Relaxed structures: P21/c Co2Al9(011) on Fm-3m Al(110)

2 cells of Co2Al9(011) on 11 of Al(110), with [1-11] along [3-34]; the film is strained by −1.3% and −2.7% in the plane and +1.3% along its normal. The learned potential PET-MAD placed the film on the substrate, for up to three pairs of terminations. DFT then relaxed up to 6 Å on each side of the interface, with the rest of the substrate held and the rest of the film rigid, and the same atoms of each slab alone.

The interface (207 Al and 24 Co atoms), relaxed in r2SCAN+rVV10:
231
Lattice="-8.4381 7.9555 0 -11.2508 -3.9777 0 0 0 40.32" pbc="T T F"
Al -14.064 0.001 6.652
Al -11.251 0.001 6.652
Al -8.438 0.001 6.652
Al -5.626 0.001 6.652
Al -2.813 0.001 6.652
Al 0 0.001 6.652
Al -16.876 3.978 6.652
Al -14.064 3.978 6.652
Al -11.251 3.978 6.652
Al -8.438 3.978 6.652
Al -5.626 3.978 6.652
Al -12.658 -1.99 7.971
Al -9.845 -1.99 7.971
Al -7.033 -1.99 7.971
Al -15.471 1.988 7.971
Al -12.658 1.988 7.971
Al -9.845 1.988 7.971
Al -7.033 1.988 7.971
Al -4.22 1.988 7.971
Al -12.658 5.965 7.971
Al -9.845 5.965 7.971
Al -7.033 5.965 7.971
Al -14.062 -0.001 9.444
Al -11.25 -0.001 9.444
Al -8.437 -0.001 9.444
Al -5.624 -0.001 9.444
Al -2.812 -0.001 9.444
Al -16.875 3.976 9.444
Al -14.062 3.976 9.444
Al -11.25 3.976 9.444
Al -8.437 3.976 9.444
Al -5.624 3.976 9.444
Al -8.437 7.954 9.444
Al -12.656 -1.991 10.814
Al -9.843 -1.991 10.814
Al -7.031 -1.991 10.814
Al -15.469 1.987 10.814
Al -12.656 1.987 10.814
Al -9.843 1.987 10.814
Al -7.031 1.987 10.814
Al -4.218 1.987 10.814
Al -12.656 5.965 10.814
Al -9.843 5.965 10.814
Al -7.031 5.965 10.814
Al -14.063 0 12.254
Al -11.251 0 12.254
Al -8.438 0 12.254
Al -5.625 0 12.254
Al -2.813 0 12.254
Al 0 0 12.254
Al -16.876 3.978 12.254
Al -14.063 3.978 12.254
Al -11.251 3.978 12.254
Al -8.438 3.978 12.254
Al -5.625 3.978 12.254
Al -7.001 -2.001 13.64
Al -12.665 -1.973 13.694
Al -9.872 -1.997 13.667
Al -15.489 1.995 13.672
Al -12.641 1.994 13.677
Al -9.837 1.984 13.691
Al -7.014 1.99 13.68
Al -4.219 1.999 13.673
Al -12.632 5.954 13.656
Al -9.845 5.967 13.713
Al -7.058 5.986 13.657
Al -8.419 -0.025 15.008
Al -2.805 -0.001 15.046
Al -14.104 0.04 15.112
Al -11.274 0.025 15.111
Al -5.546 -0.01 15.071
Al -11.207 3.946 15.132
Al -16.895 4.007 15.051
Al -14.023 3.95 15.063
Al -8.419 3.965 15.06
Al -5.616 3.992 15.066
Al -0.062 0.02 15.161
Al -6.946 -2.013 16.373
Al -7.029 6.013 16.411
Al -9.923 -1.937 16.472
Al -6.946 1.909 16.49
Al -12.704 1.951 16.546
Al -4.211 2.025 16.506
Al -12.589 5.886 16.47
Al -12.764 -1.798 16.612
Al -9.782 1.907 16.565
Al -15.457 2.043 16.555
Al -9.823 5.869 16.717
Al -8.357 -0.171 17.693
Al -2.78 0.022 17.71
Al -8.26 3.828 17.76
Al -5.568 3.969 17.831
Al -16.981 4.159 17.782
Al -5.685 -0.108 17.925
Al -14.106 4.152 17.941
Al -11.099 0.028 18.029
Al -11.341 -3.587 18.078
Al -11.346 3.551 18.096
Al -13.898 0.209 18.294
Co -9.695 -1.908 19.038
Al -7.228 6.112 18.997
Al -15.44 2.435 19.323
Al -12.198 5.674 19.299
Co -4.107 0.002 19.611
Al -9.639 4.902 19.645
Al -2.865 1.939 19.735
Al -9.799 2.049 19.774
Al -1.774 -0.546 20.111
Al -16.179 5.017 20.094
Al -8.346 -0.212 20.225
Al -4.547 3.943 20.238
Al -12.539 1.719 20.253
Al -5.753 1.479 20.419
Al -7.141 3.75 20.403
Al -11.273 -0.694 20.537
Co -11.413 3.746 20.616
Al -10.646 -3.506 20.721
Al -5.605 -1.218 20.838
Co -17.108 1.845 20.845
Co -13.571 -0.253 21.135
Al -13.734 4.074 21.11
Co -7.952 1.751 21.298
Al -8.088 5.985 21.551
Al -3.591 0.237 21.947
Al -14.822 1.702 21.926
Al -9.335 3.566 21.988
Al -9.28 -1.787 22.097
Al -11.181 5.634 22.122
Co -6.924 -2.402 22.323
Al -16.805 3.647 22.318
Al -9.902 0.936 22.437
Co -9.668 7.508 22.394
Al -12.715 -2.075 22.48
Al -4.08 2.92 22.613
Al -7.199 -0.015 22.754
Al -11.813 3.129 23.01
Al -6.053 5.09 23.093
Al -12.826 0.487 23.306
Al -7.199 2.568 23.359
Al -5.006 -1.597 23.542
Al -10.682 -3.563 23.599
Al -14.511 3.737 23.806
Al -8.984 5.695 23.91
Al -10.659 -0.988 24.318
Al -5.012 0.989 24.281
Al -7.946 -1.976 24.493
Al -2.358 0.045 24.451
Co -11.004 1.402 24.533
Co -5.354 3.395 24.581
Al -15.113 1.255 24.841
Al -9.488 3.244 24.841
Al -16.966 3.313 25.034
Al -11.341 5.302 25.034
Al -8.701 0.711 25.061
Al -3.075 2.7 25.061
Al -12.563 2.851 25.7
Al -6.937 4.84 25.7
Co -9.882 -2.748 25.764
Co -4.257 -0.76 25.764
Al -12.372 0.199 26.016
Al -6.746 2.188 26.016
Al -13.778 5.171 26.016
Al -8.152 7.16 26.016
Al -12.181 -2.455 26.331
Al -6.555 -0.466 26.331
Co -14.859 3.145 26.268
Co -9.233 5.134 26.268
Al -10.415 1.675 26.972
Al -4.789 3.664 26.972
Al -16.213 5.039 27
Al -10.588 7.028 27
Al -9.63 -0.859 27.192
Al -4.005 1.13 27.192
Co -13.744 -1.012 27.46
Co -8.119 0.977 27.46
Al -16.76 2.377 27.564
Al -11.135 4.366 27.564
Al -14.105 1.385 27.756
Al -8.48 3.374 27.756
Al -10.185 -3.305 28.198
Al -4.56 -1.316 28.198
Al -14.115 3.968 28.448
Al -8.489 5.956 28.448
Al -11.884 -0.124 28.629
Al -6.258 1.865 28.629
Al -7.351 -0.84 28.891
Al -1.726 1.149 28.891
Al -11.911 2.444 29.315
Al -6.285 4.433 29.315
Al -9.258 1.43 29.504
Al -3.632 3.419 29.504
Co -17.869 2.852 29.643
Co -12.244 4.84 29.643
Al -16.371 4.686 29.943
Al -10.745 6.675 29.943
Al -9.78 -1.215 30.047
Al -4.155 0.774 30.047
Al -15.615 2.154 30.119
Al -9.989 4.143 30.119
Al -11.004 -3.657 30.74
Al -5.378 -1.668 30.74
Co -11.137 0.676 30.773
Co -5.511 2.665 30.773
Al -13.686 3.662 31.037
Al -8.061 5.651 31.037
Al -12.253 -1.321 31.061
Al -6.627 0.668 31.061
Co -7.666 -1.375 31.333
Co -2.041 0.613 31.333
Al -13.451 1 31.267
Al -7.825 2.989 31.267
Al -9.062 0.409 32.1
Al -3.437 2.398 32.1
Al -10.735 2.5 32.225
Al -17.298 3.033 32.162
Al -5.109 4.489 32.225
Al -11.672 5.022 32.162
Al -9.507 -2.256 32.547
Al -3.881 -0.267 32.547
Co -14.983 2.403 32.492
Co -9.358 4.392 32.492
Al -15.355 4.758 32.837
Al -9.73 6.747 32.837
Al -11.526 0.089 33.24
Al -5.901 2.078 33.24
Al -12.021 -2.691 33.343
Al -6.396 -0.702 33.343
Al -12.986 2.839 33.522
Al -7.361 4.828 33.522
Al -14.179 0.464 33.784
Al -8.553 2.453 33.784

The strained slab of P21/c Co2Al9(011) alone (108 Al and 24 Co atoms), relaxed in r2SCAN+rVV10:
132
Lattice="-8.4381 7.9555 0 -11.2508 -3.9777 0 0 0 28" pbc="T T F"
Al -17.845 3.551 6.824
Al -12.22 5.539 6.824
Co -9.701 -2.055 6.986
Co -4.076 -0.066 6.986
Al -15.262 2.736 6.988
Al -9.637 4.725 6.988
Al -8.462 -0.095 7.253
Al -2.837 1.894 7.253
Al -15.913 5.287 7.252
Al -10.288 7.276 7.252
Al -10.027 2.025 7.393
Al -4.401 4.014 7.393
Al -11.318 -0.485 7.746
Al -5.692 1.504 7.745
Al -12.674 1.79 7.905
Al -7.048 3.779 7.906
Co -17.051 1.762 8.137
Co -11.426 3.751 8.137
Al -11.275 -3.108 8.21
Al -5.649 -1.12 8.209
Co -13.569 -0.259 8.605
Co -7.943 1.73 8.605
Al -13.69 4.143 8.672
Al -8.065 6.132 8.672
Al -9.208 -1.781 9.278
Al -3.582 0.207 9.278
Al -14.9 1.616 9.394
Al -9.275 3.604 9.394
Al -16.762 3.66 9.5
Al -11.137 5.649 9.5
Co -6.867 -2.418 9.745
Co -1.242 -0.429 9.745
Al -9.85 0.922 9.883
Al -4.224 2.911 9.883
Al -12.863 -2.032 10.08
Al -7.238 -0.043 10.08
Al -11.75 3.143 10.453
Al -6.124 5.132 10.453
Al -12.798 0.548 10.7
Al -7.172 2.537 10.7
Al -10.617 -3.564 10.924
Al -4.991 -1.576 10.924
Al -14.544 3.718 11.219
Al -8.919 5.707 11.219
Al -10.622 -1.002 11.645
Al -4.996 0.987 11.645
Al -7.985 -1.985 11.82
Al -2.36 0.004 11.82
Co -10.977 1.403 11.944
Co -5.352 3.392 11.944
Al -15.1 1.252 12.21
Al -9.474 3.241 12.21
Al -8.687 0.708 12.43
Al -3.062 2.697 12.43
Al -16.953 3.31 12.403
Al -11.327 5.299 12.403
Co -9.869 -2.752 13.133
Co -4.243 -0.763 13.133
Al -12.549 2.848 13.069
Al -6.924 4.837 13.069
Al -12.358 0.196 13.385
Al -6.733 2.185 13.385
Al -13.764 5.168 13.385
Al -8.139 7.157 13.385
Co -14.845 3.142 13.637
Co -9.22 5.131 13.637
Al -12.167 -2.458 13.7
Al -6.542 -0.469 13.7
Al -10.401 1.672 14.341
Al -4.776 3.66 14.341
Al -16.2 5.036 14.369
Al -10.574 7.025 14.369
Al -9.617 -0.862 14.561
Al -3.991 1.127 14.561
Co -13.731 -1.015 14.829
Co -8.105 0.973 14.829
Al -16.747 2.374 14.933
Al -11.121 4.363 14.933
Al -14.091 1.382 15.125
Al -8.466 3.371 15.125
Al -10.172 -3.308 15.568
Al -4.546 -1.319 15.568
Al -14.101 3.965 15.817
Al -8.476 5.953 15.817
Al -11.87 -0.127 15.998
Al -6.245 1.862 15.998
Al -7.337 -0.843 16.26
Al -1.712 1.146 16.26
Al -11.897 2.441 16.684
Al -6.272 4.43 16.684
Al -14.87 -0.562 16.873
Al -9.244 1.427 16.873
Co -17.856 2.849 17.012
Co -12.23 4.837 17.012
Al -16.357 4.683 17.312
Al -10.732 6.672 17.312
Al -9.767 -1.218 17.416
Al -4.141 0.771 17.416
Al -15.601 2.151 17.488
Al -9.976 4.14 17.488
Al -10.99 -3.66 18.109
Al -5.365 -1.671 18.109
Co -11.123 0.673 18.142
Co -5.498 2.662 18.142
Al -12.239 -1.324 18.43
Al -6.614 0.665 18.43
Al -13.672 3.659 18.405
Al -8.047 5.648 18.405
Al -13.437 0.997 18.635
Al -7.812 2.986 18.635
Co -7.653 -1.379 18.702
Co -2.027 0.61 18.702
Al -9.049 0.406 19.469
Al -3.423 2.394 19.469
Al -17.284 3.03 19.531
Al -11.659 5.019 19.531
Al -10.721 2.497 19.594
Al -5.096 4.486 19.594
Al -9.493 -2.259 19.916
Al -3.868 -0.27 19.916
Co -14.97 2.4 19.861
Co -9.344 4.389 19.861
Al -15.342 4.755 20.206
Al -9.716 6.743 20.206
Al -11.513 0.086 20.609
Al -5.887 2.075 20.609
Al -12.007 -2.694 20.712
Al -6.382 -0.705 20.712
Al -12.973 2.836 20.891
Al -7.347 4.825 20.891
Al -14.165 0.461 21.153
Al -8.54 2.45 21.153

The interface (207 Al and 24 Co atoms), relaxed in r2SCAN+rVV10:
231
Lattice="-8.4381 7.9555 0 -11.2508 -3.9777 0 0 0 40.32" pbc="T T F"
Al -14.064 0.001 6.524
Al -11.251 0.001 6.524
Al -8.438 0.001 6.524
Al -5.626 0.001 6.524
Al -2.813 0.001 6.524
Al 0 0.001 6.524
Al -16.876 3.978 6.524
Al -14.064 3.978 6.524
Al -11.251 3.978 6.524
Al -8.438 3.978 6.524
Al -5.626 3.978 6.524
Al -12.658 -1.99 7.844
Al -9.845 -1.99 7.844
Al -7.033 -1.99 7.844
Al -15.471 1.988 7.844
Al -12.658 1.988 7.844
Al -9.845 1.988 7.844
Al -7.033 1.988 7.844
Al -4.22 1.988 7.844
Al -12.658 5.965 7.844
Al -9.845 5.965 7.844
Al -7.033 5.965 7.844
Al -14.062 -0.001 9.316
Al -11.25 -0.001 9.316
Al -8.437 -0.001 9.316
Al -5.624 -0.001 9.316
Al -2.812 -0.001 9.316
Al -16.875 3.976 9.316
Al -14.062 3.976 9.316
Al -11.25 3.976 9.316
Al -8.437 3.976 9.316
Al -5.624 3.976 9.316
Al -8.437 7.954 9.316
Al -12.656 -1.991 10.686
Al -9.843 -1.991 10.686
Al -7.031 -1.991 10.686
Al -15.469 1.987 10.686
Al -12.656 1.987 10.686
Al -9.843 1.987 10.686
Al -7.031 1.987 10.686
Al -4.218 1.987 10.686
Al -12.656 5.965 10.686
Al -9.843 5.965 10.686
Al -7.031 5.965 10.686
Al -14.063 0 12.126
Al -11.251 0 12.126
Al -8.438 0 12.126
Al -5.625 0 12.126
Al -2.813 0 12.126
Al 0 0 12.126
Al -16.876 3.978 12.126
Al -14.063 3.978 12.126
Al -11.251 3.978 12.126
Al -8.438 3.978 12.126
Al -5.625 3.978 12.126
Al -7.023 -1.957 13.491
Al -4.233 1.968 13.548
Al -7.044 5.937 13.507
Al -9.856 5.97 13.517
Al -12.638 -1.994 13.556
Al -9.817 -1.962 13.554
Al -15.441 1.968 13.562
Al -12.631 1.984 13.557
Al -9.856 2.006 13.625
Al -7.053 1.969 13.607
Al -12.657 5.965 13.618
Al -11.199 -3.945 14.903
Al -14.038 -0.047 14.891
Al -11.239 -0.046 14.939
Al -16.846 3.933 14.903
Al -5.665 0.027 15.028
Al -2.88 0.044 14.988
Al -13.989 3.939 14.966
Al -5.569 3.906 14.991
Al -11.242 4.013 15.046
Al -8.48 3.995 15.001
Al -8.463 0.088 15.161
Al -6.979 -2.137 16.146
Al -6.875 5.927 16.227
Al -9.909 6.036 16.234
Al -9.719 -2.021 16.439
Al -15.408 1.964 16.365
Al -12.539 2.069 16.403
Al -4.239 1.902 16.493
Al -12.649 -2.213 16.57
Al -7.13 2.187 16.564
Al -9.857 2.206 16.808
Al -12.676 6.238 16.843
Al -13.88 0.008 17.496
Al -11.206 -0.058 17.581
Al -19.393 3.774 17.565
Al -6.541 -0.1 17.666
Al -13.979 3.888 17.834
Al -8.428 4.459 17.829
Al -5.66 4.04 17.918
Al -11.316 4.36 18.377
Al -2.084 -0.737 18.512
Al -7.718 -2.536 18.6
Al -17.11 2.687 18.676
Al -8.929 0.379 18.802
Al -10.364 -2.153 19.183
Al -3.93 2.399 19.165
Al -4.562 -0.201 19.277
Al -6.682 2.035 19.6
Al -14.91 1.094 19.668
Al -9.346 2.887 19.698
Co -9.593 5.324 19.845
Al -12.35 0.127 19.906
Co -15.224 3.509 19.869
Al -13.623 5.259 20.239
Al -8.141 7.238 20.235
Al -1.505 1.393 20.333
Al -12.913 2.711 20.262
Al -7.307 4.695 20.316
Al -7.026 -0.645 20.426
Co -8.456 1.22 21.075
Al -16.771 4.88 21.141
Al -11.085 6.822 21.073
Co -14.144 -0.769 21.169
Al -9.565 -0.763 21.275
Al -16.624 2.228 21.327
Al -11.031 4.186 21.271
Al -3.85 1.157 21.486
Co -10.651 -2.787 21.6
Co -4.968 -0.835 21.645
Al -5.186 3.512 21.618
Al -10.795 1.541 21.672
Al -6.352 1.092 22.314
Al -14.633 3.675 22.28
Al -9.031 5.61 22.289
Al -12 -0.911 22.359
Al -13.859 1.155 22.507
Al -8.222 3.105 22.503
Co -12.366 2.985 22.776
Co -6.743 4.959 22.754
Al -6.886 -1.575 22.934
Al -1.285 0.409 22.892
Al -18.351 3.377 23.09
Al -12.676 5.361 23.123
Al -8.784 0.663 23.508
Al -3.179 2.712 23.564
Al -9.909 -1.983 23.765
Al -4.311 -0.019 23.828
Al -16.117 1.84 23.962
Al -10.481 3.826 23.951
Al -11.611 1.171 24.231
Al -5.983 3.156 24.226
Al -16.128 4.425 24.672
Al -10.503 6.414 24.672
Al -13.474 3.433 24.864
Al -7.848 5.422 24.864
Co -8.05 -1.132 24.97
Co -2.425 0.857 24.97
Al -12.165 -1.286 25.236
Al -6.54 0.703 25.236
Al -14.018 0.772 25.429
Al -8.393 2.76 25.429
Al -11.379 -3.819 25.456
Al -5.753 -1.83 25.456
Al -9.615 0.31 26.096
Al -3.99 2.299 26.096
Co -15.373 2.666 26.16
Co -9.747 4.655 26.16
Al -9.424 -2.342 26.412
Al -3.799 -0.354 26.412
Al -10.83 2.63 26.412
Al -5.205 4.619 26.412
Co -11.911 0.604 26.664
Co -6.286 2.593 26.664
Al -17.671 2.959 26.726
Al -12.046 4.948 26.726
Al -7.467 -0.867 27.368
Al -1.842 1.122 27.368
Al -13.266 2.498 27.395
Al -7.64 4.487 27.395
Al -15.12 4.555 27.587
Al -9.495 6.544 27.587
Co -10.796 -3.554 27.855
Co -5.171 -1.565 27.855
Al -13.812 -0.164 27.959
Al -8.187 1.825 27.959
Al -11.157 -1.156 28.151
Al -5.532 0.833 28.151
Al -15.689 2.105 28.573
Al -10.064 4.094 28.573
Al -11.149 1.415 28.829
Al -5.523 3.404 28.829
Al -8.992 -2.687 29.107
Al -3.366 -0.698 29.107
Al -12.822 4.632 29.322
Al -7.197 6.621 29.322
Al -8.909 -0.108 29.685
Al -3.284 1.881 29.685
Al -11.939 -3.097 29.903
Al -6.314 -1.108 29.903
Co -14.898 0.3 30.023
Co -9.273 2.288 30.023
Al -13.437 2.158 30.252
Al -7.812 4.147 30.252
Al -15.297 4.209 30.424
Al -9.672 6.198 30.424
Al -12.603 -0.352 30.497
Al -6.978 1.637 30.497
Al -16.484 1.716 31.128
Al -10.859 3.705 31.128
Co -8.208 -1.85 31.171
Co -2.583 0.139 31.171
Al -10.569 1.037 31.454
Al -4.943 3.026 31.454
Co -13.168 4.023 31.628
Co -7.543 6.012 31.628
Al -10.505 -1.682 31.847
Al -4.879 0.307 31.847
Al -17.54 3.993 31.86
Al -11.915 5.982 31.86
Al -14.304 0.505 32.538
Al -8.679 2.494 32.538
Al -14.461 5.793 32.463
Al -8.836 7.782 32.463
Al -13.17 -2.016 32.614
Al -7.545 -0.028 32.614
Co -11.976 -0.016 32.829
Co -6.35 1.973 32.829
Al -15.035 3.202 32.939
Al -9.41 5.191 32.939
Al -12.408 2.297 32.984
Al -6.783 4.286 32.984
Al -8.296 -2.322 33.729
Al -2.671 -0.333 33.729
Al -9.905 -0.098 33.923
Al -4.279 1.891 33.923

The strained slab of P21/c Co2Al9(011) alone (108 Al and 24 Co atoms), relaxed in r2SCAN+rVV10:
132
Lattice="-8.4381 7.9555 0 -11.2508 -3.9777 0 0 0 28.8" pbc="T T F"
Al -17.333 3.434 6.834
Al -11.708 5.422 6.835
Al -10.555 -2.335 7.031
Al -4.93 -0.347 7.03
Al -12.23 0.074 7.831
Al -14.862 0.996 7.81
Al -6.605 2.064 7.832
Al -9.238 2.985 7.81
Co -15.298 3.299 7.968
Co -9.673 5.287 7.968
Al -12.971 2.76 8.247
Al -7.346 4.749 8.246
Al -14.082 5.31 8.174
Al -8.456 7.299 8.171
Al -7.179 -0.524 8.331
Al -1.553 1.464 8.332
Al -9.721 -0.712 8.928
Al -4.096 1.278 8.925
Al -16.767 4.972 8.938
Al -11.142 6.96 8.939
Co -14.099 -0.735 9.165
Co -8.474 1.254 9.165
Al -16.735 2.277 9.337
Al -11.108 4.265 9.338
Al -10.782 1.585 9.644
Al -5.156 3.574 9.643
Co -10.623 -2.825 9.661
Co -4.998 -0.835 9.661
Al -11.966 -0.922 10.341
Al -6.341 1.068 10.341
Al -14.66 3.649 10.289
Al -9.034 5.639 10.288
Al -13.828 1.138 10.53
Al -8.203 3.128 10.53
Co -12.364 2.989 10.784
Co -6.739 4.978 10.783
Al -6.905 -1.563 10.895
Al -1.279 0.425 10.896
Al -18.365 3.392 11.128
Al -12.741 5.381 11.127
Al -8.802 0.643 11.476
Al -3.177 2.632 11.475
Al -9.852 -1.954 11.702
Al -4.226 0.035 11.702
Al -16.107 1.865 11.968
Al -10.481 3.854 11.968
Al -11.589 1.182 12.23
Al -5.963 3.171 12.229
Al -16.113 4.443 12.666
Al -10.488 6.431 12.666
Al -13.459 3.45 12.859
Al -7.833 5.439 12.859
Co -8.035 -1.115 12.964
Co -2.41 0.874 12.964
Al -12.15 -1.269 13.23
Al -6.525 0.72 13.23
Al -14.003 0.789 13.423
Al -8.378 2.778 13.423
Al -11.364 -3.802 13.451
Al -5.738 -1.813 13.451
Al -9.6 0.327 14.09
Al -3.975 2.316 14.09
Co -15.358 2.683 14.154
Co -9.732 4.672 14.154
Al -9.409 -2.325 14.406
Al -3.784 -0.336 14.406
Al -10.815 2.647 14.406
Al -5.19 4.636 14.406
Co -11.896 0.621 14.658
Co -6.271 2.61 14.658
Al -17.656 2.977 14.721
Al -12.031 4.965 14.721
Al -7.452 -0.849 15.362
Al -1.827 1.139 15.362
Al -13.251 2.515 15.39
Al -7.625 4.504 15.39
Al -15.106 4.572 15.582
Al -9.48 6.561 15.582
Co -10.782 -3.536 15.85
Co -5.156 -1.548 15.85
Al -13.798 -0.147 15.954
Al -8.172 1.842 15.954
Al -11.142 -1.139 16.146
Al -5.517 0.85 16.146
Al -15.674 2.123 16.567
Al -10.049 4.112 16.567
Al -11.134 1.432 16.823
Al -5.508 3.421 16.823
Al -8.977 -2.67 17.101
Al -3.352 -0.681 17.101
Al -12.807 4.65 17.316
Al -7.182 6.638 17.316
Al -8.894 -0.091 17.68
Al -3.269 1.898 17.68
Al -11.924 -3.08 17.897
Al -6.299 -1.091 17.897
Co -14.883 0.317 18.017
Co -9.258 2.306 18.017
Al -13.422 2.175 18.246
Al -7.797 4.164 18.246
Al -15.282 4.226 18.418
Al -9.657 6.215 18.418
Al -12.588 -0.334 18.491
Al -6.963 1.654 18.491
Al -16.47 1.733 19.122
Al -10.844 3.722 19.122
Co -8.193 -1.833 19.165
Co -2.568 0.156 19.165
Al -10.554 1.054 19.448
Al -4.928 3.043 19.448
Co -13.153 4.04 19.622
Co -7.528 6.029 19.622
Al -10.49 -1.665 19.842
Al -4.864 0.324 19.842
Al -17.525 4.01 19.855
Al -11.9 5.999 19.855
Al -14.289 0.522 20.533
Al -8.664 2.511 20.533
Al -14.446 5.811 20.457
Al -8.821 7.8 20.457
Al -13.155 -1.999 20.608
Al -7.53 -0.01 20.608
Co -11.961 0.002 20.823
Co -6.335 1.991 20.823
Al -15.021 3.219 20.933
Al -9.395 5.208 20.933
Al -12.393 2.314 20.979
Al -6.768 4.303 20.979
Al -8.281 -2.304 21.723
Al -2.656 -0.315 21.723
Al -9.89 -0.08 21.917
Al -4.264 1.909 21.917
